Relaxed crystal structures

Ti6Ge2Si (P-62m), relaxed in r2SCAN:
{"group": "P-62m", "cell": {"a": 6.885, "c": 3.518}, "sites": [["Ti", "3f", 0.3996, 0, 0], ["Ti", "3g", 0.7466, 0, 0.5], ["Si", "1a", 0, 0, 0], ["Ge", "2d", "1/3", "2/3", 0.5]]}

Ti19Si8 (Cmmm), relaxed in r2SCAN:
{"group": "Cmmm", "cell": {"a": 8.598, "b": 4.898, "c": 20.193}, "sites": [["Ti", "2a", 0, 0, 0], ["Ti", "8o", 0.341, 0, 0.0694], ["Ti", "4k", 0, 0, 0.1331], ["Si", "8m", 0.25, 0.25, 0.1768], ["Ti", "4l", 0, 0.5, 0.2186], ["Ti", "8o", 0.1544, 0, 0.2845], ["Ti", "4l", 0, 0.5, 0.3503], ["Si", "8m", 0.25, 0.25, 0.3922], ["Ti", "4k", 0, 0, 0.434], ["Ti", "4h", 0.3458, 0, 0.5]]}
